Relaxed structures: R-3m KLaTe2(11-20) on I4/mmm Bi2O2Se(103)

2 cells of KLaTe2(11-20) on 4 of Bi2O2Se(103), with [1-10-1] along [3-1-1]; the film is strained by +1.6% and −1.8% in the plane and +0.3% along its normal. The learned potential PET-MAD placed the film on the substrate, for up to three pairs of terminations. DFT then relaxed up to 6 Å on each side of the interface, with the rest of the substrate held and the rest of the film rigid, and the same atoms of each slab alone.

The interface (64 Bi, 16 K, 16 La, 64 O, 32 Se and 32 Te atoms), relaxed in r2SCAN+rVV10:
224
Lattice="1.9422 8.4443 0 -15.538 0 0 0 0 53.76" pbc="T T F"
O -13.624 6.685 6.974
O -9.74 6.685 6.974
O -5.855 6.685 6.974
O -1.971 6.685 6.974
Bi -13.619 4.446 7.503
Bi -9.734 4.446 7.503
Bi -5.85 4.446 7.503
Bi -1.965 4.446 7.503
Se -11.666 1.991 7.768
Se -7.782 1.991 7.768
Se -3.897 1.991 7.768
Se -0.012 1.991 7.768
Bi -11.733 7.522 7.808
Bi -7.849 7.522 7.808
Bi -3.965 7.522 7.808
Bi -0.08 7.522 7.808
O -11.674 5.377 8.313
O -7.789 5.377 8.313
O -3.905 5.377 8.313
O -0.021 5.377 8.313
O -13.605 4.138 9.698
O -9.721 4.138 9.698
O -5.836 4.138 9.698
O -1.952 4.138 9.698
Bi -13.6 1.848 10.102
Bi -9.716 1.848 10.102
Bi -5.831 1.848 10.102
Bi -1.946 1.848 10.102
Se -13.57 7.634 10.332
Se -9.685 7.634 10.332
Se -5.801 7.634 10.332
Se -1.916 7.634 10.332
Bi -11.665 4.982 10.652
Bi -7.78 4.982 10.652
Bi -3.895 4.982 10.652
Bi -0.011 4.982 10.652
O -11.661 2.798 11.12
O -7.777 2.798 11.12
O -3.892 2.798 11.12
O -0.008 2.798 11.12
O -13.596 1.405 12.483
O -9.711 1.405 12.483
O -5.827 1.405 12.483
O -1.942 1.405 12.483
Bi -11.653 7.597 13.019
Bi -7.769 7.597 13.019
Bi -3.885 7.597 13.019
Bi 0 7.597 13.019
Se -13.596 4.957 13.186
Se -9.711 4.957 13.186
Se -5.827 4.957 13.186
Se -1.942 4.957 13.186
Bi -11.653 2.318 13.354
Bi -7.769 2.318 13.354
Bi -3.885 2.318 13.354
Bi 0 2.318 13.354
O -11.653 0.065 13.889
O -7.769 0.065 13.889
O -3.885 0.065 13.889
O 0 0.065 13.889
O -11.653 7.169 15.295
O -7.769 7.169 15.295
O -3.884 7.169 15.295
O 0 7.169 15.295
Bi -11.653 4.916 15.831
Bi -7.769 4.916 15.831
Bi -3.885 4.916 15.831
Bi 0 4.916 15.831
Se -13.596 2.277 15.998
Se -9.711 2.277 15.998
Se -5.827 2.277 15.998
Se -1.942 2.277 15.998
Bi -13.596 8.082 16.165
Bi -9.711 8.082 16.165
Bi -5.827 8.082 16.165
Bi -1.942 8.082 16.165
O -13.596 5.829 16.701
O -9.711 5.829 16.701
O -5.827 5.829 16.701
O -1.942 5.829 16.701
O -11.653 4.489 18.107
O -7.769 4.489 18.107
O -3.884 4.489 18.107
O 0 4.489 18.107
Bi -11.653 2.236 18.642
Bi -7.769 2.236 18.642
Bi -3.885 2.236 18.642
Bi 0 2.236 18.642
Se -11.653 8.041 18.809
Se -7.769 8.041 18.809
Se -3.884 8.041 18.809
Se 0 8.041 18.809
Bi -13.596 5.402 18.977
Bi -9.711 5.402 18.977
Bi -5.827 5.402 18.977
Bi -1.942 5.402 18.977
O -13.596 3.149 19.512
O -9.711 3.149 19.512
O -5.827 3.149 19.512
O -1.942 3.149 19.512
O -11.653 1.809 20.918
O -7.769 1.809 20.918
O -3.884 1.809 20.918
O 0 1.809 20.918
Bi -13.596 8 21.454
Bi -9.711 8 21.454
Bi -5.827 8 21.454
Bi -1.942 8 21.454
Se -11.653 5.361 21.621
Se -7.769 5.361 21.621
Se -3.884 5.361 21.621
Se 0 5.361 21.621
Bi -13.596 2.721 21.788
Bi -9.711 2.721 21.788
Bi -5.827 2.721 21.788
Bi -1.942 2.721 21.788
O -13.596 0.469 22.324
O -9.711 0.469 22.324
O -5.827 0.469 22.324
O -1.942 0.469 22.324
O -9.688 7.535 23.709
O -5.812 7.532 23.749
O -13.614 7.579 23.692
O -1.955 7.583 23.726
Bi -13.614 5.358 24.244
Bi -1.918 5.419 24.174
Bi -5.801 5.306 24.321
Se -7.726 2.545 24.442
Se -11.612 2.617 24.397
Se -0.031 2.699 24.382
Bi -9.813 5.236 24.368
Se -3.865 2.657 24.477
Bi -1.9 0.01 24.58
Bi -13.555 0.097 24.59
Bi -9.783 0.054 24.567
Bi -5.923 0.149 24.605
O 0.006 6.242 25.099
O -11.682 6.279 25.076
O -7.752 6.123 25.186
O -3.885 6.188 25.225
O -13.564 4.905 26.49
O -1.854 4.967 26.514
O -9.81 4.904 26.56
O -5.81 4.877 26.668
Bi -1.907 2.741 26.789
Bi -13.614 2.798 27.026
Se -9.751 8.271 27.104
Se -13.56 8.356 27.059
Bi -7.944 5.677 27.288
Bi -5.724 2.71 27.38
Bi -3.793 5.725 27.376
Bi -11.708 6.317 27.378
Se -5.746 8.416 27.376
Bi -9.37 2.112 27.518
Bi 0.027 5.79 27.486
Se -1.848 8.417 27.455
O 0.016 3.488 27.833
O -3.676 3.589 27.781
O -7.813 3.507 27.886
O -12.609 3.416 28.776
K 0.079 2.095 30.164
La -4.39 0.03 30.338
Te -9.883 1.302 30.375
Te -5.649 2.992 30.402
Te -1.342 5.513 30.397
La -11.524 4.078 30.465
K -6.813 6.459 30.496
Te -12.527 7.092 30.495
Te -2.364 0.869 32.617
La 0.864 6.342 32.634
La -7.826 2.181 32.657
K -3.442 4.232 32.739
Te -9.16 5.081 32.671
Te -4.538 7.65 32.655
K -10.281 8.419 32.69
Te -13.434 3.325 32.81
La -4.445 0.018 35.033
Te -9.903 1.291 35.033
K -0.076 2.13 35.033
Te -5.786 2.97 35.034
La -11.243 4.24 35.033
Te -1.163 5.513 35.033
K -6.873 6.352 35.033
Te -12.584 7.193 35.034
K -12.215 0.019 37.387
Te -2.387 0.86 37.388
La -7.844 2.129 37.387
Te -13.302 3.402 37.386
K -3.474 4.241 37.387
Te -9.185 5.082 37.388
La 0.896 6.351 37.387
Te -4.562 7.624 37.386
La -4.445 0.018 39.741
Te -9.903 1.291 39.74
K -0.076 2.13 39.74
Te -5.786 2.97 39.742
La -11.243 4.24 39.741
Te -1.163 5.513 39.74
K -6.873 6.352 39.74
Te -12.584 7.193 39.742
K -12.215 0.019 42.094
Te -2.387 0.86 42.096
La -7.844 2.129 42.094
Te -13.302 3.402 42.094
K -3.474 4.241 42.094
Te -9.185 5.082 42.096
La 0.896 6.351 42.094
Te -4.562 7.624 42.094
Te -9.976 1.265 44.427
Te -5.716 2.999 44.426
Te -1.235 5.487 44.427
Te -12.514 7.221 44.426
K -0.074 2.129 44.47
K -6.872 6.351 44.47
La -4.442 0.021 44.602
La -11.24 4.243 44.602
La -7.848 2.132 46.474
La 0.893 6.354 46.474
K -12.217 0.02 46.819
Te -2.255 0.732 46.826
Te -13.422 3.54 46.832
K -3.477 4.242 46.819
Te -9.053 4.954 46.826
Te -4.682 7.762 46.832

The strained slab of R-3m KLaTe2(11-20) alone (16 K, 16 La and 32 Te atoms), relaxed in r2SCAN+rVV10:
64
Lattice="1.9422 8.4443 0 -15.538 0 0 0 0 30.24" pbc="T T F"
Te -10.004 1.404 6.849
K -0.093 2.106 6.839
Te -1.264 5.627 6.848
K -6.888 6.322 6.839
Te -5.704 2.799 6.851
Te -12.502 7.019 6.851
La -11.256 4.21 7.182
La -2.516 8.434 7.182
La -7.855 2.101 9.105
La 0.885 6.323 9.104
Te -2.336 0.869 9.25
Te -13.378 3.33 9.248
K -3.484 4.209 9.187
Te -9.134 5.09 9.25
Te -4.638 7.552 9.249
K -10.283 8.431 9.186
Te -9.915 1.259 11.588
K -0.088 2.098 11.588
Te -5.798 2.939 11.589
La -11.255 4.208 11.588
Te -1.175 5.481 11.588
K -6.886 6.32 11.588
Te -12.596 7.161 11.589
La -2.515 8.43 11.588
Te -2.399 0.828 13.943
La -7.856 2.097 13.942
Te -13.314 3.37 13.941
K -3.487 4.209 13.942
Te -9.197 5.05 13.943
La 0.884 6.319 13.942
Te -4.574 7.592 13.941
K -10.284 8.432 13.942
Te -9.915 1.259 16.295
K -0.088 2.098 16.296
Te -5.798 2.939 16.297
La -11.255 4.208 16.296
Te -1.175 5.481 16.295
K -6.886 6.32 16.296
Te -12.596 7.161 16.297
La -2.515 8.43 16.296
La -7.856 2.097 18.649
Te -13.314 3.37 18.649
K -3.487 4.209 18.649
La 0.884 6.319 18.649
Te -4.574 7.592 18.649
K -10.284 8.432 18.649
Te -2.399 0.828 18.651
Te -9.197 5.05 18.651
Te -9.988 1.233 20.982
K -0.086 2.097 21.025
Te -5.729 2.967 20.982
Te -1.248 5.455 20.982
K -6.884 6.319 21.025
Te -12.526 7.189 20.982
La -11.252 4.211 21.158
La -2.512 8.434 21.158
La -7.86 2.1 23.029
La 0.88 6.322 23.029
Te -2.267 0.7 23.381
Te -13.434 3.508 23.387
K -3.489 4.21 23.374
Te -9.065 4.923 23.381
Te -4.694 7.731 23.387
K -10.287 8.432 23.374
